Relaxed crystal structures

CeCo2Zn (Fm-3m), relaxed in PBE:
{"group": "Fm-3m", "cell": {"a": 6.265}, "sites": [["Ce", "4a", 0, 0, 0], ["Zn", "4b", 0.5, 0.5, 0.5], ["Co", "8c", 0.25, 0.25, 0.25]]}

CeNbCo7 (R-3m), relaxed in PBE:
{"group": "R-3m", "cell": {"a": 4.825, "c": 35.655}, "sites": [["Ce", "6c", 0, 0, 0.0543], ["Nb", "6c", 0, 0, 0.1495], ["Co", "3b", 0, 0, 0.5], ["Co", "6c", 0, 0, 0.2764], ["Co", "6c", 0, 0, 0.3916], ["Co", "9e", 0.5, 0, 0], ["Co", "18h", 0.5035, 0.4965, 0.1143]]}
